Relaxed surfaces of BaZnBr4 (Pnna)

Miller indices refer to the conventional cell with roughly a = 7.6 Å, b = 10.4 Å, c = 10.0 Å. A slab's termination, or an adsorbate's site, needn't be the most stable one. Unless it was free, the lattice is the bulk crystal's, which may come from another functional.

A (001) slab (8 Ba, 32 Br and 8 Zn atoms), relaxed in r2SCAN:
48
Lattice="7.6433 0 0 0 10.3185 0 0 0 35.1986" pbc="T T F"
Br 1.106 1.928 7.876
Br 2.716 8.39 7.876
Zn 1.911 0 9.006
Br 3.884 4.729 9.288
Br 7.581 5.59 9.288
Ba 6.39 2.558 10.044
Ba 5.075 7.76 10.044
Br 3.845 0.508 10.481
Br 7.62 9.811 10.481
Zn 1.911 5.159 10.629
Br 1.279 3.263 11.997
Br 2.542 7.055 11.997
Br 5.084 3.218 13.038
Br 6.381 7.101 13.038
Zn 5.733 5.159 14.298
Br 0.023 0.405 14.398
Br 3.799 9.913 14.398
Ba 2.472 2.579 15.053
Ba 1.35 7.74 15.053
Br 0.031 4.754 15.697
Br 3.791 5.564 15.697
Zn 5.733 0 15.814
Br 5.069 1.928 17.09
Br 6.396 8.39 17.09
Br 1.247 1.928 18.108
Br 2.575 8.39 18.108
Zn 1.911 0 19.385
Br 3.852 4.754 19.502
Br 7.613 5.564 19.502
Ba 6.293 2.579 20.146
Ba 5.172 7.74 20.146
Br 3.845 0.405 20.801
Br 7.62 9.913 20.801
Zn 1.911 5.159 20.901
Br 1.262 3.218 22.16
Br 2.56 7.101 22.16
Br 5.101 3.263 23.202
Br 6.364 7.055 23.202
Zn 5.733 5.159 24.57
Br 0.023 0.508 24.718
Br 3.798 9.811 24.718
Ba 2.568 2.558 25.155
Ba 1.254 7.76 25.155
Br 0.062 4.729 25.911
Br 3.759 5.59 25.911
Zn 5.733 0 26.193
Br 4.928 1.928 27.323
Br 6.537 8.39 27.323

A (111) slab (8 Ba, 32 Br and 8 Zn atoms), relaxed in r2SCAN with the first 22 atoms held:
48
Lattice="12.7478 0 0 4.5828 11.9954 0 0 0 27.1013" pbc="T T F"
Zn 6.111 5.756 11.327
Br 6.72 3.433 11.442
Ba 3.525 2.449 11.847
Ba 9.899 2.449 11.847
Br 3.819 5.749 12.136
Br 12.512 11.766 12.104
Br 7.514 7.31 12.509
Br 7.138 11.383 12.749
Br 11.193 5.367 12.78
Zn 4.846 10.677 13.143
Br 13.888 8.411 13.162
Br 11.608 0.465 13.939
Zn 12.485 10.194 13.958
Br 1.555 3.509 14.321
Br 10.193 9.488 14.352
Br 5.234 1.566 14.592
Br 8.929 3.127 14.965
Br 4.819 9.106 14.997
Ba 2.849 6.427 15.254
Ba 9.223 6.427 15.254
Br 6.027 5.443 15.659
Zn 6.637 3.12 15.774
Br 5.629 11.065 7.742
Br 10.073 0.294 8.968
Br 6.105 6.738 9.131
Br 9.967 4.455 9.291
Zn 12.436 0.051 9.35
Br 4.487 0.341 9.696
Br 13.593 6.232 9.653
Ba 7.527 9.576 10.018
Br 10.578 8.394 10.138
Ba 13.622 9.391 10.113
Zn 11.319 6.027 10.406
Br 13.076 1.954 10.636
Br 4.14 9.864 10.963
Br 13.191 11.008 16.138
Br 12.419 6.922 16.465
Zn 1.429 2.849 16.696
Br 2.17 0.482 16.963
Ba 16.456 11.48 16.988
Ba 9.803 11.295 17.083
Br 11.903 2.644 17.449
Br 8.261 8.535 17.405
Br 2.781 4.421 17.811
Zn 13.059 8.825 17.751
Br 6.643 2.138 17.971
Br 15.422 8.583 18.133
Br 11.701 9.807 19.359

A (102) slab (12 Ba, 48 Br and 12 Zn atoms), relaxed in r2SCAN with the first 30 atoms held:
72
Lattice="10.3185 0 0 0 18.3785 0 0 0 29.543" pbc="T T F"
Br 9.912 8.139 12.143
Zn 0 5.745 12.247
Br 1.94 1.861 12.375
Br 8.379 4.497 12.925
Zn 0 0.612 13.054
Br 5.566 7.445 13.182
Br 0.406 16.597 13.157
Ba 2.58 8.894 13.398
Br 1.94 5.598 13.66
Br 7.099 13.128 13.762
Ba 7.739 9.831 14.023
Br 0.406 11.28 14.239
Br 5.566 2.129 14.264
Zn 5.159 18.113 14.368
Br 3.219 14.229 14.496
Br 7.099 16.865 15.047
Zn 5.159 12.98 15.175
Br 9.912 1.435 15.304
Br 4.753 10.586 15.279
Ba 2.58 2.884 15.52
Br 3.219 17.966 15.781
Br 8.379 7.117 15.883
Ba 7.739 3.821 16.145
Br 4.753 5.27 16.361
Br 9.912 14.497 16.386
Zn 0 12.103 16.489
Br 1.94 8.218 16.618
Br 8.379 10.854 17.168
Zn 0 6.97 17.297
Br 0.406 4.576 17.4
Br 9.824 1.96 7.873
Br 5.401 2.048 8.103
Br 8.113 16.635 8.622
Zn 9.684 18.273 9.065
Ba 2.585 2.558 9.309
Br 6.94 6.789 9.392
Br 1.672 17.663 9.437
Ba 7.528 3.701 9.783
Br 0.37 4.939 9.973
Br 5.512 14.154 9.952
Br 3.115 7.934 10.304
Br 7.102 10.434 10.84
Br 10.005 13.696 10.82
Zn 5.078 6.756 10.877
Zn 5.463 12.01 10.954
Br 4.613 4.317 11.155
Ba 2.488 14.926 11.334
Br 8.559 0.761 11.372
Br 3.218 11.671 11.576
Ba 7.829 15.745 11.785
Br 4.792 17.31 12.097
Br 5.527 13.784 17.446
Ba 2.49 15.348 17.758
Br 7.1 1.044 17.967
Br 1.759 11.954 18.171
Ba 7.831 16.167 18.209
Br 5.706 8.398 18.388
Zn 4.856 0.705 18.589
Br 3.216 2.281 18.703
Zn 5.241 5.959 18.666
Br 0.314 17.397 18.723
Br 7.203 4.781 19.239
Br 9.949 7.776 19.57
Br 4.807 16.94 19.591
Ba 2.79 9.014 19.76
Br 8.646 13.431 20.106
Br 3.379 5.926 20.151
Ba 7.734 10.157 20.234
Zn 0.634 12.821 20.478
Br 2.205 14.459 20.921
Br 4.918 10.667 21.44
Br 0.494 10.755 21.67

A (110) slab (8 Ba, 32 Br and 8 Zn atoms), relaxed in r2SCAN:
48
Lattice="10.2022 0 0 0 12.841 0 0 0 28.6042" pbc="T T F"
Br 0.508 1.99 7.908
Br 8.631 10.932 8.028
Br 7.076 4.058 8.089
Ba 7.689 1.101 8.766
Br 5.919 7.96 8.752
Zn 7.103 9.85 9.514
Zn 1.029 2.39 10.14
Br 5.614 11.748 10.135
Ba 7.457 5.837 10.653
Br 2.007 8.506 10.851
Br 3.22 1.87 10.958
Br 9.946 0.324 11.225
Br 0.359 4.389 11.26
Br 8.287 8.996 11.51
Br 6.933 2.589 11.601
Ba 2.786 11.48 11.739
Br 4.466 5.613 11.994
Zn 3.256 7.607 12.66
Zn 8.415 1.28 12.928
Br 4.679 9.442 13.424
Ba 2.497 3.647 13.83
Br 8.223 6.052 14.031
Br 0.527 10.468 13.986
Br 7.101 12.446 14.064
Br 3.101 0.395 14.54
Br 9.676 2.373 14.618
Br 1.979 6.789 14.573
Ba 7.705 9.195 14.774
Br 5.523 3.399 15.18
Zn 1.787 11.561 15.677
Zn 6.946 5.234 15.944
Br 5.737 7.228 16.61
Ba 7.417 1.361 16.865
Br 3.269 10.252 17.003
Br 1.915 3.845 17.094
Br 9.844 8.452 17.344
Br 0.256 12.517 17.38
Br 6.982 10.971 17.646
Br 8.196 4.335 17.753
Ba 2.745 7.004 17.952
Br 4.589 1.093 18.469
Zn 9.173 10.451 18.464
Zn 3.099 2.991 19.09
Ba 2.513 11.74 19.838
Br 4.283 4.881 19.852
Br 3.126 8.783 20.515
Br 1.571 1.909 20.576
Br 9.694 10.851 20.697
